Relaxed point defects in CoIr3 (I4/mmm)

Each is one defect in a periodic cell, named by the atoms that it adds and removes. Nearby atoms may have rearranged, and its site needn't be the most stable one. Unless it was free, the lattice is the bulk crystal's, which may come from another functional.

Pb in place of one Co atom (Co15Ir48Pb, net moment 38.4 μB), relaxed in r2SCAN:
64
Lattice="0 7.6085 7.4943 7.6085 0 7.4943 15.2169 15.2169 14.9886" pbc="T T T"
Pb 0 0 0
Ir 3.804 0 3.747
Ir 0 3.804 3.747
Ir 3.804 3.804 3.747
Ir 3.795 1.905 5.615
Ir 1.905 3.795 5.615
Ir 5.645 1.963 7.494
Co 3.804 3.804 7.494
Co 7.608 3.808 7.494
Ir 1.963 5.645 7.494
Ir 5.708 5.708 7.494
Co 3.808 7.608 7.494
Co 7.608 7.608 7.494
Ir 5.704 3.813 9.374
Ir 9.513 3.813 9.374
Ir 3.813 5.704 9.374
Ir 7.608 5.709 9.362
Ir 5.709 7.608 9.362
Ir 3.813 9.513 9.374
Co 5.707 5.707 11.238
Co 9.51 5.707 11.238
Ir 7.608 7.608 11.229
Ir 11.413 7.608 11.241
Co 5.707 9.51 11.238
Co 9.51 9.51 11.238
Ir 7.608 11.413 11.241
Ir 11.413 11.413 11.241
Ir 7.608 5.656 13.049
Ir 5.656 7.608 13.049
Ir 9.561 7.608 13.049
Ir 7.608 9.561 13.049
Ir 11.422 5.704 13.109
Ir 13.318 7.608 13.121
Ir 11.422 9.513 13.109
Ir 5.704 11.422 13.109
Ir 9.513 11.422 13.109
Ir 7.608 13.318 13.121
Ir 13.316 9.509 14.989
Ir 9.572 9.572 14.989
Co 11.413 11.413 14.989
Co 15.217 11.409 14.989
Ir 9.509 13.316 14.989
Ir 13.254 13.254 14.989
Co 11.409 15.217 14.989
Ir 15.217 9.508 16.856
Ir 13.312 11.404 16.868
Ir 17.121 11.404 16.868
Ir 11.404 13.312 16.868
Ir 15.217 13.265 16.929
Ir 9.508 15.217 16.856
Ir 13.265 15.217 16.929
Ir 17.169 15.217 16.929
Ir 11.404 17.121 16.868
Ir 15.217 17.169 16.929
Co 13.315 13.315 18.739
Co 17.118 13.315 18.739
Ir 15.217 15.217 18.748
Co 13.315 17.118 18.739
Co 17.118 17.118 18.739
Ir 19.012 13.312 20.604
Ir 17.116 15.217 20.616
Ir 15.217 17.116 20.616
Ir 13.312 19.012 20.604
Ir 17.118 17.118 22.483

Pb in place of one Ir atom (Co16Ir47Pb, net moment 40.4 μB), relaxed in r2SCAN:
64
Lattice="0 7.6085 7.4943 7.6085 0 7.4943 15.2169 15.2169 14.9886" pbc="T T T"
Pb 0 1.902 1.874
Co 1.976 1.902 3.81
Ir 3.803 1.902 5.612
Ir 1.905 3.805 5.616
Ir 5.706 3.807 5.625
Ir 3.804 5.706 5.621
Ir 1.909 5.694 7.489
Ir 5.699 5.718 7.489
Co 3.808 7.608 7.495
Ir 5.653 3.858 9.368
Ir 3.804 5.706 9.368
Ir 7.608 5.706 9.363
Ir 1.956 7.555 9.368
Ir 5.714 7.617 9.368
Ir 9.502 7.617 9.368
Ir 3.803 9.511 9.372
Ir 7.608 9.511 9.368
Co 5.706 5.71 11.241
Co 9.511 5.71 11.241
Ir 3.816 7.601 11.247
Ir 7.608 7.612 11.248
Ir 11.401 7.601 11.247
Co 5.712 9.511 11.243
Co 9.505 9.511 11.243
Ir 7.608 11.409 11.248
Ir 7.608 3.871 11.269
Ir 9.511 7.606 13.119
Ir 7.608 9.511 13.126
Ir 11.414 9.511 13.106
Ir 9.511 11.415 13.119
Ir 7.608 13.313 13.124
Ir 11.413 13.315 13.115
Co 7.608 11.486 14.926
Ir 9.578 9.511 14.961
Ir 13.319 9.511 14.983
Co 11.417 11.413 14.989
Ir 9.518 13.327 14.984
Ir 13.308 13.303 14.984
Co 11.409 15.217 14.989
Ir 13.323 11.405 16.862
Ir 17.111 11.405 16.862
Ir 9.564 11.466 16.862
Ir 11.413 13.315 16.862
Ir 15.217 13.316 16.858
Ir 13.261 15.163 16.862
Ir 11.413 17.119 16.867
Ir 11.425 11.42 18.741
Ir 19.009 11.42 18.741
Co 13.315 13.311 18.735
Co 17.119 13.311 18.735
Ir 15.217 15.15 18.764
Co 13.241 17.119 18.798
Ir 13.312 15.217 20.605
Ir 17.122 15.217 20.605
Ir 20.923 15.214 20.614
Ir 15.217 17.119 20.598
Ir 13.312 19.022 20.605
Ir 15.217 20.925 20.618
Co 15.217 22.752 22.42
Co 15.217 15.223 22.482
Ir 17.115 17.119 22.477
Ir 20.856 17.119 22.455
Co 15.217 19.015 22.482
Co 19.017 19.021 22.483
